Relaxed surfaces of CaRh2O4 (Pnma)

Miller indices refer to the conventional cell with roughly a = 9.0 Å, b = 3.0 Å, c = 10.7 Å. A slab's termination, or an adsorbate's site, needn't be the most stable one. Unless it was free, the lattice is the bulk crystal's, which may come from another functional.

A (100) slab (8 Ca, 32 O and 16 Rh atoms), relaxed in r2SCAN:
56
Lattice="3.1165 0 0 0 10.7738 0 0 0 32.803" pbc="T T F"
Ca 0.779 3.547 7.854
O 2.337 1.946 8.041
O 2.337 5.133 8.513
O 0.779 10.076 8.812
Rh 0.779 6.539 8.884
O 2.337 7.732 9.144
Rh 0.779 1.259 9.235
Rh 2.337 9.523 9.997
O 0.779 3.131 10.136
O 2.337 0.741 10.47
Rh 2.337 4.361 10.494
O 0.779 5.699 10.689
O 0.779 8.927 11.34
Ca 2.337 7.206 11.76
Ca 0.779 1.671 12.05
O 2.337 3.59 12.406
O 2.337 0.259 13.093
O 0.779 6.151 13.337
Rh 0.779 9.683 13.316
Rh 0.779 4.117 13.666
O 2.337 8.475 13.798
O 0.779 2.25 14.511
Rh 2.337 6.609 14.614
O 2.337 4.569 14.936
Rh 2.337 1.025 14.974
O 0.779 10.447 15.213
O 0.779 7.162 15.879
Ca 2.337 9.007 16.262
Ca 0.779 3.62 16.541
O 2.337 1.775 16.924
O 2.337 5.06 17.59
Rh 0.779 6.412 17.829
O 0.779 9.956 17.867
Rh 0.779 1.223 18.189
O 2.337 7.637 18.292
O 0.779 3.088 19.005
Rh 2.337 9.504 19.137
O 2.337 0.764 19.466
Rh 2.337 4.296 19.487
O 0.779 5.646 19.71
O 0.779 8.977 20.397
Ca 2.337 7.058 20.753
Ca 0.779 1.819 21.043
O 2.337 3.54 21.463
O 2.337 0.312 22.114
O 0.779 6.128 22.333
Rh 0.779 9.748 22.309
O 2.337 8.518 22.667
Rh 0.779 4.136 22.806
Rh 2.337 6.646 23.568
O 0.779 2.345 23.659
Rh 2.337 1.152 23.919
O 2.337 4.689 23.991
O 0.779 10.52 24.29
O 0.779 7.333 24.762
Ca 2.337 8.934 24.949

A (001) slab (4 Ca, 16 O and 8 Rh atoms), relaxed in r2SCAN:
28
Lattice="3.1165 0 0 0 9.0274 0 0 0 24.9558" pbc="T T F"
O 0.779 4.633 7.667
O 2.337 7.141 8.068
Ca 0.779 2.443 8.37
Rh 0.779 8.311 8.445
O 2.337 0.766 8.751
Rh 2.337 5.288 8.766
O 2.337 3.437 9.69
O 0.779 5.659 10.175
O 0.779 8.386 10.458
Rh 2.337 0.58 10.917
Rh 0.779 3.788 10.983
Ca 2.337 6.696 11.509
O 0.779 1.806 11.586
O 2.337 4.256 12.195
O 2.337 8.769 12.761
Ca 2.337 2.182 13.447
O 0.779 6.319 13.369
Rh 2.337 5.094 14.039
Rh 0.779 8.302 13.973
O 0.779 3.872 14.498
O 0.779 1.145 14.78
O 2.337 7.951 15.266
Rh 2.337 0.774 16.189
O 2.337 5.28 16.205
Rh 0.779 3.798 16.511
Ca 0.779 6.957 16.586
O 2.337 2.627 16.888
O 0.779 0.119 17.289

A (302) slab (16 Ca, 64 O and 32 Rh atoms), relaxed in r2SCAN with the first 48 atoms held:
112
Lattice="3.1165 0 0 0 37.0224 0 0 0 25.0795" pbc="T T F"
O 0.779 36.983 10.433
O 2.337 13.883 10.585
O 0.779 28.696 10.7
Rh 2.337 8.546 10.941
Ca 2.337 30.466 10.918
Rh 2.337 17.637 11.033
Rh 0.779 33.497 11.024
O 2.337 6.512 11.115
Rh 2.337 27.395 11.146
Ca 0.779 12.087 11.156
Rh 0.779 5.225 11.306
Ca 2.337 20.533 11.297
O 0.779 26.108 11.337
Rh 0.779 14.983 11.42
Rh 2.337 36.145 11.429
Ca 0.779 2.154 11.534
Rh 0.779 24.074 11.512
O 2.337 3.924 11.753
O 0.779 18.737 11.867
O 2.337 32.659 12.02
O 0.779 22.138 12.233
O 0.779 8.679 12.315
O 2.337 16.007 12.303
O 0.779 35.083 12.302
O 2.337 0.727 12.764
O 2.337 11.345 12.777
O 2.337 24.29 12.846
O 0.779 30.421 12.776
O 0.779 13.769 13.06
O 2.337 27.691 13.213
O 0.779 5.482 13.327
Ca 2.337 7.252 13.545
Rh 2.337 22.354 13.568
Rh 0.779 10.283 13.651
O 2.337 20.321 13.742
Rh 2.337 31.445 13.66
Rh 2.337 4.181 13.773
Ca 0.779 25.896 13.783
Rh 0.779 19.033 13.933
Ca 2.337 34.341 13.924
O 0.779 2.894 13.965
Rh 0.779 28.792 14.047
Rh 0.779 0.86 14.139
Rh 2.337 12.931 14.056
Ca 0.779 15.962 14.161
O 2.337 17.732 14.38
O 0.779 32.545 14.494
O 2.337 9.445 14.647
O 0.779 2.742 7.548
Rh 2.337 12.753 7.601
O 2.337 33.676 7.628
O 2.337 9.046 7.689
O 0.779 14.086 7.722
O 2.337 20.793 7.695
O 0.779 11.594 7.768
O 0.779 23.423 7.979
O 2.337 0.029 8.07
Rh 2.337 3.729 8.339
Ca 0.779 35.208 8.344
O 2.337 29.883 8.434
Rh 2.337 31.966 8.368
Rh 0.779 9.885 8.63
Rh 0.779 19.827 8.556
Rh 0.779 28.646 8.703
Rh 0.779 1.104 8.792
Ca 2.337 6.784 8.777
Ca 2.337 15.297 8.799
Rh 2.337 22.482 8.814
Ca 0.779 25.416 8.985
O 2.337 27.181 9.041
O 0.779 4.987 9.134
O 2.337 18.877 9.442
O 2.337 2.201 9.64
O 0.779 8.197 9.698
O 0.779 21.395 9.711
O 0.779 31.917 9.667
O 2.337 10.482 10.054
O 0.779 16.562 10.099
O 2.337 24.035 10.176
O 2.337 34.555 10.159
O 0.779 11.874 14.921
O 0.779 22.393 14.903
O 2.337 29.866 14.98
O 0.779 35.946 15.026
O 2.337 1.209 15.382
O 0.779 7.205 15.44
O 2.337 14.511 15.412
O 2.337 25.033 15.369
O 0.779 27.551 15.638
O 2.337 4.419 15.946
O 0.779 19.247 16.038
Ca 2.337 21.012 16.095
Ca 0.779 2.622 16.302
Rh 2.337 8.302 16.288
Rh 0.779 23.946 16.266
Ca 0.779 31.132 16.281
Rh 2.337 17.782 16.377
Rh 2.337 36.543 16.449
Rh 2.337 26.601 16.524
O 0.779 16.545 16.645
Rh 0.779 5.677 16.741
Ca 2.337 11.22 16.736
Rh 0.779 14.462 16.712
O 0.779 9.377 17.009
O 2.337 23.005 17.101
O 2.337 34.834 17.312
O 0.779 0.36 17.39
O 0.779 25.635 17.384
O 2.337 32.343 17.357
O 2.337 6.664 17.531
O 0.779 12.752 17.451
Rh 0.779 33.675 17.478

A (201) slab (12 Ca, 48 O and 24 Rh atoms), relaxed in r2SCAN:
84
Lattice="3.1165 0 0 0 23.3623 0 0 0 28.6002" pbc="T T F"
O 0.779 0.753 7.843
O 2.337 10.932 8.474
Rh 2.337 23.069 8.577
O 2.337 7.082 8.87
Ca 0.779 2.611 9.01
Rh 0.779 5.83 9.023
Rh 2.337 9.147 9.019
O 0.779 21.837 9.113
O 2.337 4.336 9.197
O 0.779 16.934 9.163
Ca 0.779 12.349 9.354
O 2.337 14.189 9.388
O 2.337 1.034 10.058
Rh 2.337 17.844 10.062
Rh 0.779 15.181 10.217
O 0.779 8.968 10.302
Ca 2.337 20.918 10.594
O 0.779 5.645 11.03
O 0.779 18.961 10.965
O 2.337 11.539 11.113
O 2.337 16.189 11.157
Rh 2.337 4.327 11.305
Rh 0.779 0.985 11.394
O 0.779 3.037 11.4
Ca 2.337 7.421 11.405
Rh 0.779 10.385 11.838
O 0.779 13.956 11.81
O 0.779 22.356 11.813
Rh 2.337 12.96 12.582
O 2.337 1.043 12.73
O 2.337 9.412 12.734
Ca 0.779 16.013 13.025
O 2.337 20.35 12.995
Rh 0.779 19.059 13.1
Rh 2.337 22.376 13.163
O 0.779 7.135 13.251
O 0.779 11.77 13.295
O 2.337 4.393 13.382
O 2.337 17.716 13.443
Ca 0.779 2.532 13.818
O 2.337 14.434 14.079
Rh 0.779 5.38 14.345
Rh 2.337 8.045 14.255
O 0.779 22.353 14.522
Ca 2.337 10.894 14.782
O 0.779 9.032 15.218
O 0.779 19.072 15.157
O 2.337 1.655 15.306
O 2.337 6.29 15.349
Rh 0.779 14.412 15.438
Rh 2.337 17.729 15.501
O 0.779 16.437 15.605
Ca 2.337 20.775 15.575
O 0.779 4.013 15.866
O 0.779 12.382 15.87
Rh 0.779 0.466 16.019
Rh 2.337 3.041 16.763
O 2.337 14.432 16.788
O 2.337 22.832 16.791
Ca 0.779 6.004 17.195
O 2.337 10.388 17.2
Rh 2.337 12.441 17.207
Rh 0.779 9.098 17.296
O 0.779 20.599 17.443
O 0.779 1.886 17.488
O 2.337 7.78 17.57
O 2.337 17.827 17.635
Ca 0.779 15.87 18.006
O 2.337 4.457 18.298
Rh 2.337 21.606 18.383
O 0.779 12.391 18.542
Rh 0.779 18.943 18.538
Ca 2.337 1.076 19.246
O 0.779 22.599 19.213
O 0.779 9.089 19.403
O 2.337 19.854 19.437
O 2.337 14.951 19.487
Rh 0.779 4.279 19.581
Rh 2.337 7.595 19.577
Ca 2.337 10.814 19.59
O 0.779 6.344 19.73
Rh 0.779 13.718 20.024
O 0.779 2.493 20.126
O 2.337 12.672 20.757

A (100) slab (24 Ca, 96 O and 48 Rh atoms), relaxed in r2SCAN:
168
Lattice="9.3496 0 0 0 10.7738 0 0 0 33.3467" pbc="T T F"
Ca 8.596 10.428 7.594
Ca 3.67 3.526 8.083
Ca 7.176 3.578 8.113
O 8.524 1.741 8.175
O 2.362 1.767 8.272
O 5.457 1.94 8.272
O 5.454 5.098 8.776
O 8.573 5.176 8.848
O 2.331 5.173 8.853
O 7.01 10.047 9.049
O 3.901 10.05 9.08
O 0.784 10.069 9.06
Rh 0.785 6.497 9.179
Rh 3.89 6.508 9.165
Rh 7.009 6.514 9.173
O 2.347 7.706 9.448
O 5.446 7.713 9.426
O 8.568 7.727 9.422
Rh 3.898 1.242 9.481
Rh 0.802 1.335 9.459
Rh 6.987 1.27 9.501
Rh 2.357 9.519 10.275
Rh 5.435 9.512 10.276
Rh 8.572 9.52 10.324
O 3.879 3.116 10.365
O 7.019 3.107 10.373
O 0.787 3.1 10.46
O 2.327 0.759 10.72
O 8.559 0.762 10.733
Rh 5.449 4.33 10.741
O 5.471 0.748 10.758
Rh 2.32 4.338 10.756
Rh 8.591 4.33 10.752
O 0.769 5.681 10.98
O 3.912 5.678 10.96
O 7.007 5.665 10.965
O 0.766 8.933 11.607
O 3.897 8.946 11.586
O 7.026 8.929 11.605
Ca 2.337 7.169 12.023
Ca 5.458 7.171 12.021
Ca 8.568 7.155 12.039
Ca 0.777 1.66 12.318
Ca 3.892 1.678 12.3
Ca 7.016 1.669 12.329
O 2.337 3.556 12.692
O 5.452 3.568 12.673
O 8.573 3.555 12.689
O 2.339 0.247 13.36
O 8.57 0.244 13.368
O 5.453 0.25 13.367
O 0.781 6.13 13.609
O 3.895 6.135 13.603
O 7.012 6.134 13.606
Rh 0.778 9.672 13.586
Rh 3.897 9.676 13.579
Rh 7.013 9.672 13.586
Rh 0.78 4.091 13.945
Rh 3.895 4.097 13.939
Rh 7.012 4.098 13.939
O 2.338 8.455 14.041
O 5.453 8.457 14.042
O 8.571 8.457 14.055
O 0.779 2.233 14.802
O 3.896 2.234 14.791
O 7.011 2.235 14.796
Rh 2.338 6.595 14.882
Rh 5.453 6.596 14.88
Rh 8.571 6.593 14.885
Rh 2.339 1.008 15.245
Rh 5.453 1.009 15.248
Rh 8.57 1.008 15.25
O 2.34 4.558 15.213
O 5.455 4.561 15.21
O 8.566 4.556 15.212
O 0.781 10.427 15.482
O 3.896 10.423 15.476
O 7.01 10.426 15.482
O 0.78 7.145 16.147
O 3.897 7.147 16.146
O 7.011 7.144 16.148
Ca 2.338 8.992 16.534
Ca 5.453 8.99 16.535
Ca 8.57 8.992 16.532
Ca 0.779 3.605 16.815
Ca 3.896 3.603 16.811
Ca 7.011 3.605 16.813
O 2.339 1.757 17.199
O 5.453 1.76 17.201
O 8.57 1.758 17.2
O 2.34 5.039 17.865
O 5.454 5.036 17.871
O 8.568 5.04 17.865
Rh 0.779 6.395 18.097
Rh 3.897 6.396 18.099
Rh 7.011 6.395 18.102
O 0.783 9.943 18.135
O 3.895 9.948 18.136
O 7.009 9.945 18.134
Rh 0.779 1.206 18.462
Rh 3.897 1.209 18.466
Rh 7.011 1.208 18.465
O 8.57 7.62 18.545
O 2.338 7.622 18.551
O 5.453 7.621 18.555
O 0.779 3.07 19.291
O 3.896 3.07 19.304
O 7.011 3.068 19.306
Rh 2.338 9.485 19.408
Rh 5.455 9.484 19.407
Rh 8.57 9.478 19.402
O 2.338 0.747 19.74
O 5.455 0.748 19.744
O 8.569 0.744 19.738
Rh 2.336 4.285 19.76
Rh 5.453 4.289 19.768
Rh 8.572 4.285 19.761
O 0.78 5.631 19.979
O 3.896 5.637 19.98
O 7.011 5.634 19.987
O 0.777 8.942 20.657
O 7.013 8.943 20.654
O 3.898 8.955 20.674
Ca 8.573 7.047 21.029
Ca 2.334 7.056 21.018
Ca 5.457 7.065 21.046
Ca 0.782 1.768 21.307
Ca 3.892 1.785 21.326
Ca 7.013 1.782 21.324
O 2.323 3.542 21.742
O 8.584 3.546 21.739
O 5.453 3.559 21.761
O 2.342 0.278 22.382
O 5.438 0.291 22.387
O 8.581 0.294 22.367
O 0.791 6.149 22.613
O 3.879 6.135 22.588
O 7.023 6.146 22.627
Rh 0.759 9.717 22.594
Rh 3.9 9.717 22.606
Rh 7.03 9.725 22.591
O 8.562 8.487 22.887
Rh 0.777 4.133 23.023
O 2.33 8.494 22.974
O 5.471 8.503 22.982
Rh 3.915 4.125 23.07
Rh 6.992 4.132 23.072
Rh 2.363 6.657 23.846
O 0.781 2.341 23.925
O 3.904 2.326 23.92
O 7.002 2.319 23.898
Rh 5.452 6.629 23.866
Rh 8.548 6.722 23.888
Rh 2.341 1.127 24.174
Rh 5.46 1.121 24.181
Rh 8.565 1.11 24.168
O 2.339 4.661 24.298
O 5.449 4.663 24.267
O 8.565 4.683 24.287
O 0.777 10.563 24.498
O 7.018 10.559 24.494
O 3.896 10.485 24.571
O 6.988 7.154 25.075
O 3.893 7.327 25.075
O 0.825 7.128 25.171
Ca 2.174 8.965 25.233
Ca 5.679 8.913 25.264
Ca 0.753 5.041 25.753
